Relaxed structures: Mn2Fe4Ga2C

The amount of Pb in Mn2Fe4Ga2C was varied, by putting it in place of one Ga atom in cells of 36 and 18 atoms. In each cell the atoms and the lattice relaxed.

Mn2Fe4Ga2C (P4/mmm), spin-polarized, relaxed in PBEsol:
{"group": "P4/mmm", "cell": {"a": 3.809, "c": 6.848}, "sites": [["C", "1b", 0, 0, 0.5], ["Fe", "2f", 0, 0.5, 0], ["Fe", "2g", 0, 0, 0.2224], ["Ga", "2h", 0.5, 0.5, 0.2433], ["Mn", "2e", 0, 0.5, 0.5]]}

Mn2Fe4Ga2C (P4/mmm), spin-polarized, relaxed in r2SCAN+rVV10:
{"group": "P4/mmm", "cell": {"a": 3.986, "c": 6.738}, "sites": [["C", "1b", 0, 0, 0.5], ["Fe", "2f", 0, 0.5, 0], ["Fe", "2g", 0, 0, 0.2154], ["Ga", "2h", 0.5, 0.5, 0.2356], ["Mn", "2e", 0, 0.5, 0.5]]}

Mn2Fe4Ga2C (P4/mmm), spin-polarized, relaxed in HSE06:
{"group": "P4/mmm", "cell": {"a": 4.049, "c": 7.06}, "sites": [["C", "1b", 0, 0, 0.5], ["Fe", "2f", 0, 0.5, 0], ["Fe", "2g", 0, 0, 0.2125], ["Ga", "2h", 0.5, 0.5, 0.2357], ["Mn", "2e", 0, 0.5, 0.5]]}

Pb substituting for Ga in Mn2Fe4Ga2C (P4/mmm), 12.5% Pb, spin-polarized, relaxed in r2SCAN:
{"group": "I4mm", "cell": {"a": 8.048, "c": 13.748}, "sites": [["C", "8c", 0.2499, 0.2499, 0.4991], ["Fe", "8c", 0.2469, 0.2469, 0.8566], ["Fe", "8c", 0.2492, 0.2492, 0.1414], ["Fe", "8d", 0, 0.2502, 0.7487], ["Fe", "8d", 0, 0.2548, 0.2461], ["Ga", "2a", 0, 0, 0.1309], ["Ga", "2a", 0, 0, 0.6333], ["Ga", "2a", 0, 0, 0.8659], ["Ga", "4b", 0, 0.5, 0.1333], ["Ga", "4b", 0, 0.5, 0.3664], ["Mn", "8d", 0, 0.2499, 0.9989], ["Mn", "8d", 0, 0.2603, 0.5085], ["Pb", "2a", 0, 0, 0.3733]]}

Pb substituting for Ga in Mn2Fe4Ga2C (P4/mmm), 12.5% Pb, spin-polarized, relaxed in PBEsol:
{"group": "I4mm", "cell": {"a": 7.648, "c": 13.854}, "sites": [["C", "8c", 0.2495, 0.2495, 0.5], ["Fe", "8c", 0.2449, 0.2449, 0.3615], ["Fe", "8c", 0.2495, 0.2495, 0.6378], ["Fe", "8d", 0, 0.2495, 0.2486], ["Fe", "8d", 0, 0.2578, 0.7464], ["Ga", "2a", 0, 0, 0.1291], ["Ga", "2a", 0, 0, 0.3711], ["Ga", "2a", 0, 0, 0.6286], ["Ga", "4b", 0, 0.5, 0.1276], ["Ga", "4b", 0, 0.5, 0.3719], ["Mn", "8d", 0, 0.249, 0.5007], ["Mn", "8d", 0, 0.2556, 0.0052], ["Pb", "2a", 0, 0, 0.8718]]}

Pb substituting for Ga in Mn2Fe4Ga2C (P4/mmm), 12.5% Pb, spin-polarized, relaxed in r2SCAN+rVV10:
{"group": "I4mm", "cell": {"a": 8.003, "c": 13.697}, "sites": [["C", "8c", 0.2499, 0.2499, 0.4991], ["Fe", "8c", 0.2469, 0.2469, 0.8568], ["Fe", "8c", 0.2492, 0.2492, 0.1412], ["Fe", "8d", 0, 0.2501, 0.7486], ["Fe", "8d", 0, 0.2549, 0.2462], ["Ga", "2a", 0, 0, 0.131], ["Ga", "2a", 0, 0, 0.6327], ["Ga", "2a", 0, 0, 0.8661], ["Ga", "4b", 0, 0.5, 0.133], ["Ga", "4b", 0, 0.5, 0.3668], ["Mn", "8d", 0, 0.2494, 0.9991], ["Mn", "8d", 0, 0.2609, 0.5081], ["Pb", "2a", 0, 0, 0.3736]]}

Pb substituting for Ga in Mn2Fe4Ga2C (P4/mmm), 25% Pb, spin-polarized, relaxed in r2SCAN:
{"group": "I4mm", "cell": {"a": 5.708, "c": 13.936}, "sites": [["C", "4b", 0, 0.5, 0.2485], ["Fe", "4b", 0, 0.5, 0.106], ["Fe", "4b", 0, 0.5, 0.3905], ["Fe", "8c", 0.2418, 0.2418, 0.4948], ["Ga", "2a", 0, 0, 0.3769], ["Ga", "2a", 0, 0, 0.6169], ["Ga", "2a", 0, 0, 0.8872], ["Mn", "8c", 0.2395, 0.2395, 0.7573], ["Pb", "2a", 0, 0, 0.1207]]}

Pb substituting for Ga in Mn2Fe4Ga2C (P4/mmm), 25% Pb, spin-polarized, relaxed in PBEsol:
{"group": "I4mm", "cell": {"a": 5.433, "c": 13.959}, "sites": [["C", "4b", 0, 0.5, 0.2504], ["Fe", "4b", 0, 0.5, 0.1117], ["Fe", "4b", 0, 0.5, 0.3872], ["Fe", "8c", 0.2421, 0.2421, 0.495], ["Ga", "2a", 0, 0, 0.3749], ["Ga", "2a", 0, 0, 0.6222], ["Ga", "2a", 0, 0, 0.8808], ["Mn", "8c", 0.2441, 0.2441, 0.7555], ["Pb", "2a", 0, 0, 0.1215]]}

Pb substituting for Ga in Mn2Fe4Ga2C (P4/mmm), 25% Pb, spin-polarized, relaxed in r2SCAN+rVV10:
{"group": "I4mm", "cell": {"a": 5.689, "c": 13.859}, "sites": [["C", "4b", 0, 0.5, 0.2485], ["Fe", "4b", 0, 0.5, 0.1059], ["Fe", "4b", 0, 0.5, 0.3906], ["Fe", "8c", 0.2418, 0.2418, 0.4948], ["Ga", "2a", 0, 0, 0.3767], ["Ga", "2a", 0, 0, 0.6171], ["Ga", "2a", 0, 0, 0.887], ["Mn", "8c", 0.2393, 0.2393, 0.7572], ["Pb", "2a", 0, 0, 0.1209]]}

Pb substituting for Ga in Mn2Fe4Ga2C (P4/mmm), 25% Pb, spin-polarized, relaxed in HSE06:
{"group": "I4mm", "cell": {"a": 5.827, "c": 14.308}, "sites": [["C", "4b", 0, 0.5, 0.2491], ["Fe", "4b", 0, 0.5, 0.1036], ["Fe", "4b", 0, 0.5, 0.3941], ["Fe", "8c", 0.2417, 0.2417, 0.4955], ["Ga", "2a", 0, 0, 0.3778], ["Ga", "2a", 0, 0, 0.6172], ["Ga", "2a", 0, 0, 0.8865], ["Mn", "8c", 0.2424, 0.2424, 0.7558], ["Pb", "2a", 0, 0, 0.12]]}
